Relaxed surfaces of Y3Pt4Al7 (C2/m)

Miller indices refer to the conventional cell with roughly a = 15.8 Å, b = 4.3 Å, c = 9.5 Å, beta = 125.5°. A slab's termination, or an adsorbate's site, needn't be the most stable one. Unless it was free, the lattice is the bulk crystal's, which may come from another functional.

A (112) slab (28 Al, 16 Pt and 12 Y atoms), relaxed in RPBE:
56
Lattice="8.1954 0 0 3.1176 12.4656 0 0 0 24.4357" pbc="T T F"
Al 2.079 2.19 7.806
Pt 1.452 4.648 7.93
Al 8.072 6.65 8.007
Pt 5.613 6.005 8.15
Y 6.206 11.657 8.192
Al 8.628 9.532 8.344
Al 3.147 10.493 8.297
Al 6.093 8.496 8.39
Y 7.09 3.311 8.496
Y 2.933 7.305 8.522
Al 9.248 12.389 8.458
Pt 0.4 0.493 8.767
Pt 4.425 1.78 8.886
Al 3.833 4.288 8.858
Pt 4.434 9.254 10.234
Al 9.128 5.301 10.259
Pt 8.579 7.817 10.414
Al 7.2 1.156 10.847
Y 1.927 2.385 10.824
Al 6.873 9.825 10.751
Al 4.634 11.747 10.838
Al 4.354 0.183 10.961
Y 5.965 6.428 10.953
Al 5.003 3.116 11.106
Y 9.911 10.531 11.167
Pt 3.3 5.126 11.375
Pt 7.455 3.673 11.517
Al 2.774 7.679 11.571
Al 8.015 8.455 12.865
Pt 3.334 12.461 12.918
Pt 7.488 11.009 13.06
Al 2.667 0.552 13.33
Y 9.072 5.604 13.268
Al 3.317 3.485 13.474
Y 4.823 9.707 13.483
Y 5.744 1.284 13.611
Al 8.666 2.513 13.588
Al 6.154 4.388 13.598
Al 3.915 6.309 13.685
Pt 2.209 8.318 14.022
Pt 6.354 6.881 14.201
Al 9.855 10.834 14.176
Pt 3.245 1.888 15.55
Al 6.955 11.846 15.577
Pt 7.271 3.176 15.668
Y 0.58 0.358 15.94
Y 7.855 8.83 15.913
Al 1.54 3.746 15.977
Al 4.695 7.639 16.045
Al 7.642 5.641 16.138
Al 2.16 6.603 16.092
Y 4.582 4.477 16.244
Pt 5.175 10.13 16.286
Al 2.717 9.485 16.428
Pt 9.336 11.487 16.506
Al 5.592 1.479 16.629

A (112) slab with H added as an adsorbate (28 Al, 1 H, 16 Pt and 12 Y atoms), relaxed in RPBE with the first 28 atoms held:
57
Lattice="8.1954 0 0 3.1176 12.4656 0 0 0 24.4357" pbc="T T F"
Al 2.079 2.19 6.556
Pt 1.452 4.648 6.68
Al 8.072 6.65 6.757
Pt 5.613 6.005 6.9
Y 6.206 11.657 6.942
Al 3.147 10.493 7.047
Al 6.093 8.496 7.14
Al 8.628 9.532 7.094
Y 7.09 3.311 7.246
Al 9.248 12.389 7.208
Y 2.933 7.305 7.272
Pt 0.4 0.493 7.517
Pt 4.425 1.78 7.636
Al 3.833 4.288 7.608
Al 9.128 5.301 9.009
Pt 4.434 9.254 8.984
Pt 8.579 7.817 9.164
Al 6.873 9.825 9.501
Al 7.2 1.156 9.597
Y 1.927 2.385 9.574
Al 4.634 11.747 9.588
Al 4.354 0.183 9.711
Y 5.965 6.428 9.703
Al 5.003 3.116 9.856
Y 9.911 10.531 9.917
Pt 3.3 5.126 10.125
Pt 7.455 3.673 10.267
Al 2.774 7.679 10.321
Al 8.01 8.471 11.633
Pt 0.218 0.009 11.67
Pt 7.485 11.031 11.799
Y 9.066 5.629 12.05
Al 2.669 0.571 12.084
Al 3.297 3.496 12.225
Y 4.828 9.707 12.222
Al 6.151 4.393 12.331
Y 5.753 1.306 12.369
Al 8.677 2.527 12.351
Al 3.946 6.316 12.41
Pt 2.222 8.337 12.766
Al 9.842 10.842 12.93
Pt 6.389 6.87 12.965
Pt 3.248 1.888 14.313
Al 6.993 11.84 14.321
Pt 7.274 3.206 14.441
Y 0.59 0.356 14.693
Al 1.541 3.746 14.744
Al 2.279 6.573 14.744
Al 4.747 7.64 14.781
Y 7.892 8.754 14.775
Al 7.644 5.674 14.915
Y 4.603 4.464 14.974
Pt 5.217 10.128 15.014
Al 2.761 9.495 15.16
Pt 9.359 11.482 15.27
Al 5.606 1.474 15.39
H 7.971 6.893 16.077

A (112) slab with H added as an adsorbate (28 Al, 1 H, 16 Pt and 12 Y atoms), relaxed in RPBE with the first 28 atoms held:
57
Lattice="8.1954 0 0 3.1176 12.4656 0 0 0 24.4357" pbc="T T F"
Al 2.079 2.19 6.556
Pt 1.452 4.648 6.68
Al 8.072 6.65 6.757
Pt 5.613 6.005 6.9
Y 6.206 11.657 6.942
Al 3.147 10.493 7.047
Al 6.093 8.496 7.14
Al 8.628 9.532 7.094
Y 7.09 3.311 7.246
Al 9.248 12.389 7.208
Y 2.933 7.305 7.272
Pt 0.4 0.493 7.517
Pt 4.425 1.78 7.636
Al 3.833 4.288 7.608
Al 9.128 5.301 9.009
Pt 4.434 9.254 8.984
Pt 8.579 7.817 9.164
Al 6.873 9.825 9.501
Al 7.2 1.156 9.597
Y 1.927 2.385 9.574
Al 4.634 11.747 9.588
Al 4.354 0.183 9.711
Y 5.965 6.428 9.703
Al 5.003 3.116 9.856
Y 9.911 10.531 9.917
Pt 3.3 5.126 10.125
Pt 7.455 3.673 10.267
Al 2.774 7.679 10.321
Al 8.014 8.464 11.624
Pt 0.217 0 11.675
Pt 7.469 11.018 11.78
Y 9.077 5.607 12.015
Al 2.673 0.567 12.09
Al 3.318 3.483 12.233
Y 4.812 9.722 12.226
Al 8.671 2.516 12.327
Al 6.154 4.404 12.339
Y 5.747 1.301 12.372
Al 3.919 6.326 12.431
Pt 2.218 8.327 12.764
Pt 6.363 6.893 12.968
Al 9.812 10.845 12.954
Pt 3.289 1.883 14.329
Al 7.01 11.846 14.302
Pt 7.305 3.202 14.402
Y 0.598 0.379 14.701
Al 1.567 3.739 14.714
Y 7.9 8.869 14.68
Al 2.169 6.628 14.84
Al 4.703 7.663 14.79
Al 7.675 5.663 14.89
Y 4.603 4.499 14.989
Pt 5.192 10.149 15.008
Al 2.724 9.515 15.159
Al 5.625 1.535 15.412
Pt 9.369 11.531 15.35
H 6.474 0.272 16.601

A (112) slab with H added as an adsorbate (28 Al, 1 H, 16 Pt and 12 Y atoms), relaxed in RPBE with the first 28 atoms held:
57
Lattice="8.1954 0 0 3.1176 12.4656 0 0 0 24.4357" pbc="T T F"
Al 2.079 2.19 6.556
Pt 1.452 4.648 6.68
Al 8.072 6.65 6.757
Pt 5.613 6.005 6.9
Y 6.206 11.657 6.942
Al 3.147 10.493 7.047
Al 6.093 8.496 7.14
Al 8.628 9.532 7.094
Y 7.09 3.311 7.246
Al 9.248 12.389 7.208
Y 2.933 7.305 7.272
Pt 0.4 0.493 7.517
Pt 4.425 1.78 7.636
Al 3.833 4.288 7.608
Al 9.128 5.301 9.009
Pt 4.434 9.254 8.984
Pt 8.579 7.817 9.164
Al 6.873 9.825 9.501
Al 7.2 1.156 9.597
Y 1.927 2.385 9.574
Al 4.634 11.747 9.588
Al 4.354 0.183 9.711
Y 5.965 6.428 9.703
Al 5.003 3.116 9.856
Y 9.911 10.531 9.917
Pt 3.3 5.126 10.125
Pt 7.455 3.673 10.267
Al 2.774 7.679 10.321
Al 8.025 8.463 11.635
Pt 3.329 12.45 11.67
Pt 7.483 11.011 11.805
Y 9.064 5.613 12.027
Al 2.663 0.559 12.08
Al 3.31 3.494 12.228
Al 8.658 2.508 12.325
Al 6.144 4.407 12.337
Y 4.83 9.72 12.259
Y 5.745 1.277 12.374
Al 3.919 6.304 12.407
Pt 2.23 8.301 12.815
Al 9.844 10.806 12.924
Pt 6.334 6.904 12.972
Pt 3.258 1.893 14.301
Al 6.926 11.828 14.315
Pt 7.276 3.223 14.394
Y 0.595 0.379 14.688
Al 1.544 3.742 14.698
Y 7.928 8.823 14.723
Al 2.149 6.588 14.836
Al 4.654 7.658 14.79
Al 7.636 5.665 14.901
Y 4.566 4.524 14.984
Pt 5.149 10.128 15.08
Al 2.675 9.55 15.204
Pt 9.328 11.62 15.205
Al 5.586 1.574 15.391
H 9.758 8.479 16.061

A (112) slab with H added as an adsorbate (28 Al, 1 H, 16 Pt and 12 Y atoms), relaxed in RPBE with the first 28 atoms held:
57
Lattice="8.1954 0 0 3.1176 12.4656 0 0 0 24.4357" pbc="T T F"
Al 2.079 2.19 6.556
Pt 1.452 4.648 6.68
Al 8.072 6.65 6.757
Pt 5.613 6.005 6.9
Y 6.206 11.657 6.942
Al 3.147 10.493 7.047
Al 6.093 8.496 7.14
Al 8.628 9.532 7.094
Y 7.09 3.311 7.246
Al 9.248 12.389 7.208
Y 2.933 7.305 7.272
Pt 0.4 0.493 7.517
Pt 4.425 1.78 7.636
Al 3.833 4.288 7.608
Al 9.128 5.301 9.009
Pt 4.434 9.254 8.984
Pt 8.579 7.817 9.164
Al 6.873 9.825 9.501
Al 7.2 1.156 9.597
Y 1.927 2.385 9.574
Al 4.634 11.747 9.588
Al 4.354 0.183 9.711
Y 5.965 6.428 9.703
Al 5.003 3.116 9.856
Y 9.911 10.531 9.917
Pt 3.3 5.126 10.125
Pt 7.455 3.673 10.267
Al 2.774 7.679 10.321
Al 8.009 8.45 11.612
Pt 3.332 12.453 11.664
Pt 7.493 11.003 11.802
Y 9.081 5.601 12.031
Al 2.673 0.531 12.056
Al 3.329 3.496 12.229
Y 4.832 9.695 12.234
Al 8.668 2.49 12.331
Y 5.755 1.29 12.358
Al 6.164 4.394 12.373
Al 3.902 6.317 12.451
Pt 2.206 8.359 12.741
Pt 6.35 6.886 12.937
Al 9.847 10.85 12.929
Pt 3.264 1.861 14.245
Al 6.98 11.827 14.313
Pt 7.307 3.173 14.424
Y 0.603 0.329 14.682
Al 1.562 3.69 14.737
Y 7.886 8.813 14.673
Al 7.655 5.643 14.847
Al 2.148 6.662 14.808
Al 4.733 7.626 14.809
Y 4.553 4.502 15.019
Pt 5.202 10.117 15.042
Al 2.742 9.499 15.159
Pt 9.35 11.503 15.267
Al 5.597 1.508 15.372
H 2.486 4.858 15.774

A (112) slab with O added as an adsorbate (28 Al, 1 O, 16 Pt and 12 Y atoms), relaxed in RPBE with the first 28 atoms held:
57
Lattice="8.1954 0 0 3.1176 12.4656 0 0 0 24.4357" pbc="T T F"
Al 2.079 2.19 6.556
Pt 1.452 4.648 6.68
Al 8.072 6.65 6.757
Pt 5.613 6.005 6.9
Y 6.206 11.657 6.942
Al 3.147 10.493 7.047
Al 6.093 8.496 7.14
Al 8.628 9.532 7.094
Y 7.09 3.311 7.246
Al 9.248 12.389 7.208
Y 2.933 7.305 7.272
Pt 0.4 0.493 7.517
Pt 4.425 1.78 7.636
Al 3.833 4.288 7.608
Al 9.128 5.301 9.009
Pt 4.434 9.254 8.984
Pt 8.579 7.817 9.164
Al 6.873 9.825 9.501
Al 7.2 1.156 9.597
Y 1.927 2.385 9.574
Al 4.634 11.747 9.588
Al 4.354 0.183 9.711
Y 5.965 6.428 9.703
Al 5.003 3.116 9.856
Y 9.911 10.531 9.917
Pt 3.3 5.126 10.125
Pt 7.455 3.673 10.267
Al 2.774 7.679 10.321
Al 8.019 8.445 11.643
Pt 0.233 0.003 11.67
Pt 7.513 11.002 11.804
Y 9.051 5.599 12.023
Al 2.692 0.547 12.061
Al 3.31 3.496 12.213
Y 4.844 9.697 12.233
Al 8.674 2.515 12.33
Al 6.127 4.394 12.334
Y 5.766 1.295 12.357
Al 3.913 6.32 12.405
Pt 2.208 8.291 12.859
Al 9.873 10.849 12.916
Pt 6.336 6.874 13.016
Pt 3.277 1.882 14.275
Al 7.036 11.857 14.319
Pt 7.3 3.235 14.422
Y 0.632 0.396 14.687
Al 1.568 3.734 14.684
Y 7.973 8.785 14.741
Al 4.674 7.658 14.836
Al 2.162 6.582 14.93
Y 4.524 4.497 14.981
Al 7.535 5.659 14.968
Pt 5.286 10.15 15.023
Al 2.847 9.634 15.119
Pt 9.399 11.542 15.257
Al 5.619 1.534 15.384
O 8.674 6.899 15.701

A (112) slab with O added as an adsorbate (28 Al, 1 O, 16 Pt and 12 Y atoms), relaxed in RPBE with the first 28 atoms held:
57
Lattice="8.1954 0 0 3.1176 12.4656 0 0 0 24.4357" pbc="T T F"
Al 2.079 2.19 6.556
Pt 1.452 4.648 6.68
Al 8.072 6.65 6.757
Pt 5.613 6.005 6.9
Y 6.206 11.657 6.942
Al 3.147 10.493 7.047
Al 6.093 8.496 7.14
Al 8.628 9.532 7.094
Y 7.09 3.311 7.246
Al 9.248 12.389 7.208
Y 2.933 7.305 7.272
Pt 0.4 0.493 7.517
Pt 4.425 1.78 7.636
Al 3.833 4.288 7.608
Al 9.128 5.301 9.009
Pt 4.434 9.254 8.984
Pt 8.579 7.817 9.164
Al 6.873 9.825 9.501
Al 7.2 1.156 9.597
Y 1.927 2.385 9.574
Al 4.634 11.747 9.588
Al 4.354 0.183 9.711
Y 5.965 6.428 9.703
Al 5.003 3.116 9.856
Y 9.911 10.531 9.917
Pt 3.3 5.126 10.125
Pt 7.455 3.673 10.267
Al 2.774 7.679 10.321
Al 8.049 8.441 11.646
Pt 3.331 12.458 11.66
Pt 7.49 10.993 11.805
Y 9.092 5.594 12.035
Al 2.666 0.547 12.062
Al 3.326 3.485 12.218
Al 8.644 2.504 12.329
Al 6.152 4.389 12.344
Al 3.966 6.316 12.349
Y 4.84 9.727 12.257
Y 5.739 1.272 12.368
Pt 2.291 8.265 12.884
Al 9.86 10.811 12.913
Pt 6.358 6.859 13.059
Pt 3.22 1.9 14.291
Al 6.926 11.86 14.307
Pt 7.229 3.188 14.418
Y 0.558 0.384 14.684
Al 1.5 3.721 14.652
Y 7.862 8.864 14.685
Al 4.688 7.732 14.768
Al 2.036 6.642 14.91
Y 4.55 4.533 15.008
Al 7.679 5.631 14.953
Pt 5.159 10.165 15.085
Al 2.694 9.624 15.206
Pt 9.294 11.556 15.228
Al 5.547 1.517 15.387
O 3.723 6.465 15.696

A (112) slab (21 Al, 12 Pt and 9 Y atoms), relaxed in RPBE:
42
Lattice="8.1954 0 0 3.1176 12.4656 0 0 0 21.8477" pbc="T T F"
Al 2.034 2.203 7.778
Pt 1.434 4.659 7.972
Al 8.061 6.65 8.019
Pt 5.598 6.033 8.121
Y 6.197 11.686 8.204
Al 8.616 9.55 8.29
Al 3.164 10.519 8.274
Al 6.072 8.521 8.362
Y 2.916 7.341 8.475
Al 9.242 12.446 8.509
Y 7.097 3.327 8.573
Pt 4.396 1.835 8.816
Pt 0.394 0.506 8.856
Al 3.83 4.343 8.9
Al 9.179 5.327 10.331
Pt 4.424 9.244 10.261
Pt 8.588 7.856 10.379
Y 2 2.39 10.778
Al 6.88 9.841 10.752
Al 4.396 0.221 10.924
Y 5.954 6.454 10.924
Al 4.66 11.763 10.889
Al 7.249 1.144 10.959
Al 5.028 3.067 11.096
Y 9.908 10.518 11.07
Pt 3.321 5.051 11.469
Al 2.73 7.581 11.516
Pt 7.485 3.664 11.587
Al 8.079 8.564 12.947
Pt 7.512 11.073 13.031
Pt 3.32 12.401 12.992
Al 2.667 0.461 13.339
Y 4.811 9.581 13.275
Y 8.993 5.567 13.373
Al 5.837 4.386 13.485
Y 5.712 1.222 13.644
Al 8.744 2.388 13.573
Al 3.293 3.358 13.558
Pt 6.311 6.875 13.727
Al 3.848 6.258 13.828
Pt 2.28 8.249 13.876
Al 9.875 10.704 14.07

A (112) slab with H added as an adsorbate (21 Al, 1 H, 12 Pt and 9 Y atoms), relaxed in RPBE with the first 23 atoms held:
43
Lattice="8.1954 0 0 3.1176 12.4656 0 0 0 21.8477" pbc="T T F"
Al 2.034 2.203 6.528
Pt 1.434 4.659 6.722
Al 8.061 6.65 6.769
Pt 5.598 6.033 6.871
Al 8.616 9.55 7.04
Al 3.164 10.519 7.024
Y 6.197 11.686 6.954
Al 6.072 8.521 7.112
Y 2.916 7.341 7.225
Y 7.097 3.327 7.323
Al 9.242 12.446 7.259
Pt 0.394 0.506 7.606
Pt 4.396 1.835 7.566
Al 3.83 4.343 7.65
Pt 4.424 9.244 9.011
Al 9.179 5.327 9.081
Pt 8.588 7.856 9.129
Y 2 2.39 9.528
Al 6.88 9.841 9.502
Al 4.66 11.763 9.639
Al 4.396 0.221 9.674
Al 7.249 1.144 9.709
Y 5.954 6.454 9.674
Al 5.07 3.069 9.821
Y 9.914 10.527 9.824
Pt 3.334 5.055 10.222
Al 2.721 7.582 10.263
Pt 7.527 3.65 10.352
Al 8.119 8.537 11.689
Pt 7.53 11.055 11.782
Pt 3.33 12.409 11.764
Y 4.829 9.577 12.027
Al 2.676 0.439 12.104
Al 3.428 3.279 12.175
Al 5.901 4.372 12.233
Y 9.022 5.469 12.225
Al 8.771 2.408 12.325
Y 5.743 1.187 12.379
Al 3.905 6.263 12.536
Pt 6.357 6.863 12.469
Pt 2.309 8.224 12.631
Al 9.899 10.679 12.826
H 0.917 3.601 13.515

A (112) slab with H added as an adsorbate (21 Al, 1 H, 12 Pt and 9 Y atoms), relaxed in RPBE with the first 23 atoms held:
43
Lattice="8.1954 0 0 3.1176 12.4656 0 0 0 21.8477" pbc="T T F"
Al 2.034 2.203 6.528
Pt 1.434 4.659 6.722
Al 8.061 6.65 6.769
Pt 5.598 6.033 6.871
Al 8.616 9.55 7.04
Al 3.164 10.519 7.024
Y 6.197 11.686 6.954
Al 6.072 8.521 7.112
Y 2.916 7.341 7.225
Y 7.097 3.327 7.323
Al 9.242 12.446 7.259
Pt 0.394 0.506 7.606
Pt 4.396 1.835 7.566
Al 3.83 4.343 7.65
Pt 4.424 9.244 9.011
Al 9.179 5.327 9.081
Pt 8.588 7.856 9.129
Y 2 2.39 9.528
Al 6.88 9.841 9.502
Al 4.66 11.763 9.639
Al 4.396 0.221 9.674
Al 7.249 1.144 9.709
Y 5.954 6.454 9.674
Y 9.91 10.529 9.831
Al 5.029 3.068 9.853
Pt 3.328 5.053 10.19
Pt 7.491 3.676 10.325
Al 2.702 7.591 10.299
Al 8.125 8.564 11.685
Pt 3.341 12.425 11.74
Pt 7.542 11.067 11.798
Y 4.831 9.599 12.044
Al 2.681 0.449 12.1
Y 9.032 5.611 12.128
Al 5.867 4.394 12.24
Al 8.752 2.415 12.32
Al 3.306 3.375 12.29
Y 5.72 1.236 12.389
Al 3.859 6.273 12.526
Pt 6.33 6.882 12.457
Pt 2.312 8.29 12.716
Al 9.896 10.755 12.858
H 2.627 9.462 13.981

A (112) slab with H added as an adsorbate (21 Al, 1 H, 12 Pt and 9 Y atoms), relaxed in RPBE with the first 23 atoms held:
43
Lattice="8.1954 0 0 3.1176 12.4656 0 0 0 21.8477" pbc="T T F"
Al 2.034 2.203 6.528
Pt 1.434 4.659 6.722
Al 8.061 6.65 6.769
Pt 5.598 6.033 6.871
Al 8.616 9.55 7.04
Al 3.164 10.519 7.024
Y 6.197 11.686 6.954
Al 6.072 8.521 7.112
Y 2.916 7.341 7.225
Y 7.097 3.327 7.323
Al 9.242 12.446 7.259
Pt 0.394 0.506 7.606
Pt 4.396 1.835 7.566
Al 3.83 4.343 7.65
Pt 4.424 9.244 9.011
Al 9.179 5.327 9.081
Pt 8.588 7.856 9.129
Y 2 2.39 9.528
Al 6.88 9.841 9.502
Al 4.66 11.763 9.639
Al 4.396 0.221 9.674
Al 7.249 1.144 9.709
Y 5.954 6.454 9.674
Al 5.029 3.054 9.809
Y 9.912 10.508 9.832
Pt 3.334 5.04 10.232
Pt 7.461 3.679 10.331
Al 2.719 7.557 10.261
Al 8.05 8.537 11.686
Pt 3.325 12.418 11.736
Pt 7.519 11.064 11.787
Y 4.828 9.585 12.022
Al 2.668 0.446 12.096
Al 5.817 4.394 12.215
Y 9.047 5.541 12.152
Al 8.709 2.393 12.303
Al 3.286 3.357 12.283
Y 5.686 1.252 12.384
Pt 6.284 6.861 12.501
Al 3.808 6.294 12.58
Pt 2.271 8.331 12.584
Al 9.867 10.764 12.829
H 2.738 5.05 13.403

A (112) slab with H added as an adsorbate (21 Al, 1 H, 12 Pt and 9 Y atoms), relaxed in RPBE with the first 23 atoms held:
43
Lattice="8.1954 0 0 3.1176 12.4656 0 0 0 21.8477" pbc="T T F"
Al 2.034 2.203 6.528
Pt 1.434 4.659 6.722
Al 8.061 6.65 6.769
Pt 5.598 6.033 6.871
Al 8.616 9.55 7.04
Al 3.164 10.519 7.024
Y 6.197 11.686 6.954
Al 6.072 8.521 7.112
Y 2.916 7.341 7.225
Y 7.097 3.327 7.323
Al 9.242 12.446 7.259
Pt 0.394 0.506 7.606
Pt 4.396 1.835 7.566
Al 3.83 4.343 7.65
Pt 4.424 9.244 9.011
Al 9.179 5.327 9.081
Pt 8.588 7.856 9.129
Y 2 2.39 9.528
Al 6.88 9.841 9.502
Al 4.66 11.763 9.639
Al 4.396 0.221 9.674
Al 7.249 1.144 9.709
Y 5.954 6.454 9.674
Y 9.917 10.53 9.818
Al 5.017 3.065 9.861
Pt 3.325 5.086 10.179
Pt 7.483 3.666 10.309
Al 2.72 7.596 10.264
Al 8.101 8.541 11.688
Pt 7.543 11.042 11.745
Pt 3.358 12.393 11.754
Y 4.838 9.562 12.029
Al 2.696 0.416 12.107
Y 9.014 5.55 12.126
Al 5.876 4.373 12.235
Al 8.751 2.386 12.27
Al 3.284 3.417 12.267
Y 5.687 1.249 12.414
Pt 6.332 6.862 12.478
Al 3.87 6.266 12.56
Pt 2.296 8.26 12.628
Al 9.895 10.727 12.823
H 3.623 1.62 13.135

A (112) slab with OH added as an adsorbate (21 Al, 1 H, 1 O, 12 Pt and 9 Y atoms), relaxed in RPBE with the first 23 atoms held:
44
Lattice="8.1954 0 0 3.1176 12.4656 0 0 0 21.8477" pbc="T T F"
Al 2.034 2.203 6.528
Pt 1.434 4.659 6.722
Al 8.061 6.65 6.769
Pt 5.598 6.033 6.871
Al 8.616 9.55 7.04
Al 3.164 10.519 7.024
Y 6.197 11.686 6.954
Al 6.072 8.521 7.112
Y 2.916 7.341 7.225
Y 7.097 3.327 7.323
Al 9.242 12.446 7.259
Pt 0.394 0.506 7.606
Pt 4.396 1.835 7.566
Al 3.83 4.343 7.65
Pt 4.424 9.244 9.011
Al 9.179 5.327 9.081
Pt 8.588 7.856 9.129
Y 2 2.39 9.528
Al 6.88 9.841 9.502
Al 4.66 11.763 9.639
Al 4.396 0.221 9.674
Al 7.249 1.144 9.709
Y 5.954 6.454 9.674
Al 5.026 3.053 9.856
Y 9.908 10.532 9.901
Pt 3.327 5.041 10.213
Pt 7.474 3.676 10.329
Al 2.715 7.576 10.266
Al 8.056 8.567 11.725
Pt 7.425 11.049 11.687
Pt 3.328 12.421 11.7
Y 4.795 9.56 12.022
Al 2.657 0.483 12.093
Y 8.98 5.573 12.117
Al 5.832 4.375 12.241
Al 8.732 2.399 12.311
Al 3.288 3.364 12.31
Al 3.828 6.283 12.544
Pt 6.295 6.866 12.492
Y 5.724 1.15 12.559
Pt 2.253 8.3 12.635
Al 9.926 10.776 12.959
O 9.255 11.973 14.228
H 8.47 11.653 14.703

A (112) slab with OH added as an adsorbate (21 Al, 1 H, 1 O, 12 Pt and 9 Y atoms), relaxed in RPBE with the first 23 atoms held:
44
Lattice="8.1954 0 0 3.1176 12.4656 0 0 0 21.8477" pbc="T T F"
Al 2.034 2.203 6.528
Pt 1.434 4.659 6.722
Al 8.061 6.65 6.769
Pt 5.598 6.033 6.871
Al 8.616 9.55 7.04
Al 3.164 10.519 7.024
Y 6.197 11.686 6.954
Al 6.072 8.521 7.112
Y 2.916 7.341 7.225
Y 7.097 3.327 7.323
Al 9.242 12.446 7.259
Pt 0.394 0.506 7.606
Pt 4.396 1.835 7.566
Al 3.83 4.343 7.65
Pt 4.424 9.244 9.011
Al 9.179 5.327 9.081
Pt 8.588 7.856 9.129
Y 2 2.39 9.528
Al 6.88 9.841 9.502
Al 4.66 11.763 9.639
Al 4.396 0.221 9.674
Al 7.249 1.144 9.709
Y 5.954 6.454 9.674
Al 5.026 3.061 9.808
Y 9.906 10.514 9.819
Pt 7.46 3.675 10.29
Pt 3.321 5.036 10.285
Al 2.719 7.558 10.257
Al 8.049 8.541 11.691
Pt 3.305 12.357 11.736
Pt 7.489 11.062 11.786
Y 4.818 9.588 12.023
Al 2.642 0.455 12.125
Y 8.993 5.545 12.127
Al 8.643 2.335 12.215
Al 5.872 4.366 12.213
Al 3.316 3.313 12.276
Y 5.669 1.233 12.38
Pt 6.308 6.841 12.521
Al 3.848 6.312 12.569
Pt 2.27 8.31 12.58
Al 9.83 10.738 12.829
O 2.744 4.895 13.525
H 2.816 4.815 14.494

A (112) slab with CO added as an adsorbate (21 Al, 1 C, 1 O, 12 Pt and 9 Y atoms), relaxed in r2SCAN with the first 23 atoms held:
44
Lattice="8.0932 0 0 3.0722 12.3247 0 0 0 21.7782" pbc="T T F"
Al 2.027 2.194 6.543
Pt 1.416 4.604 6.754
Al 7.96 6.556 6.751
Pt 5.527 5.951 6.879
Y 6.103 11.559 6.927
Al 8.506 9.455 7.031
Al 3.103 10.425 7.026
Al 6.032 8.402 7.138
Y 2.887 7.254 7.197
Y 7.004 3.292 7.313
Al 9.125 12.317 7.258
Pt 0.392 0.515 7.602
Pt 4.35 1.813 7.581
Al 3.777 4.292 7.667
Pt 4.363 9.151 8.943
Al 9.065 5.28 9.073
Pt 8.46 7.771 9.066
Y 1.959 2.38 9.498
Al 6.785 9.746 9.452
Al 4.335 0.227 9.639
Y 5.871 6.39 9.639
Al 4.591 11.634 9.602
Al 7.152 1.145 9.676
Al 4.953 3.052 9.828
Y 9.789 10.406 9.778
Pt 3.27 5.019 10.174
Pt 7.378 3.632 10.324
Al 2.642 7.549 10.277
Al 8.026 8.476 11.608
Pt 7.448 10.966 11.707
Pt 3.282 12.299 11.675
Al 2.641 0.454 12.013
Y 4.788 9.511 11.971
Y 8.845 5.513 12.083
Al 3.247 3.34 12.222
Al 5.736 4.375 12.176
Y 5.655 1.241 12.342
Al 8.663 2.379 12.281
Al 3.81 6.248 12.363
Pt 6.229 6.842 12.38
Al 9.769 10.627 12.723
Pt 2.25 8.184 12.773
C 10.111 8.116 14.663
O 10.004 8.045 15.805

A (112) slab with CO added as an adsorbate (21 Al, 1 C, 1 O, 12 Pt and 9 Y atoms), relaxed in r2SCAN with the first 23 atoms held:
44
Lattice="8.0932 0 0 3.0722 12.3247 0 0 0 21.7782" pbc="T T F"
Al 2.027 2.194 6.543
Pt 1.416 4.604 6.754
Al 7.96 6.556 6.751
Pt 5.527 5.951 6.879
Y 6.103 11.559 6.927
Al 8.506 9.455 7.031
Al 3.103 10.425 7.026
Al 6.032 8.402 7.138
Y 2.887 7.254 7.197
Y 7.004 3.292 7.313
Al 9.125 12.317 7.258
Pt 0.392 0.515 7.602
Pt 4.35 1.813 7.581
Al 3.777 4.292 7.667
Pt 4.363 9.151 8.943
Al 9.065 5.28 9.073
Pt 8.46 7.771 9.066
Y 1.959 2.38 9.498
Al 6.785 9.746 9.452
Al 4.335 0.227 9.639
Y 5.871 6.39 9.639
Al 4.591 11.634 9.602
Al 7.152 1.145 9.676
Al 4.999 3.065 9.828
Y 9.785 10.404 9.784
Pt 3.261 5.037 10.145
Al 2.672 7.513 10.207
Pt 7.419 3.624 10.311
Al 8.001 8.456 11.596
Pt 7.466 10.961 11.687
Pt 3.338 12.19 11.688
Al 2.706 0.437 12.036
Y 4.767 9.507 11.975
Al 3.372 3.305 12.08
Al 0.654 2.219 12.305
Al 5.75 4.443 12.297
Y 8.772 5.379 12.293
Y 5.814 1.363 12.432
Pt 6.185 6.904 12.383
Al 3.761 6.219 12.477
Pt 2.228 8.167 12.528
Al 9.757 10.603 12.751
C 7.184 3.284 12.971
O 8.442 3.595 13.581

A (112) slab with CO added as an adsorbate (21 Al, 1 C, 1 O, 12 Pt and 9 Y atoms), relaxed in r2SCAN with the first 23 atoms held:
44
Lattice="8.0932 0 0 3.0722 12.3247 0 0 0 21.7782" pbc="T T F"
Al 2.027 2.194 6.543
Pt 1.416 4.604 6.754
Al 7.96 6.556 6.751
Pt 5.527 5.951 6.879
Y 6.103 11.559 6.927
Al 8.506 9.455 7.031
Al 3.103 10.425 7.026
Al 6.032 8.402 7.138
Y 2.887 7.254 7.197
Y 7.004 3.292 7.313
Al 9.125 12.317 7.258
Pt 0.392 0.515 7.602
Pt 4.35 1.813 7.581
Al 3.777 4.292 7.667
Pt 4.363 9.151 8.943
Al 9.065 5.28 9.073
Pt 8.46 7.771 9.066
Y 1.959 2.38 9.498
Al 6.785 9.746 9.452
Al 4.335 0.227 9.639
Y 5.871 6.39 9.639
Al 4.591 11.634 9.602
Al 7.152 1.145 9.676
Al 4.965 3.048 9.827
Y 9.786 10.395 9.778
Pt 3.272 5.012 10.16
Al 2.666 7.488 10.208
Pt 7.377 3.634 10.316
Al 8.005 8.453 11.59
Pt 7.475 10.96 11.683
Pt 3.335 12.187 11.659
Al 2.731 0.447 12.026
Y 4.779 9.486 11.962
Al 0.624 2.243 12.191
Al 3.259 3.325 12.178
Al 5.713 4.397 12.177
Y 8.799 5.404 12.333
Pt 6.184 6.881 12.363
Y 5.869 1.459 12.531
Al 3.769 6.211 12.482
Pt 2.241 8.177 12.524
Al 9.76 10.623 12.739
C 7.247 3.308 13.25
O 7.783 4.29 13.93
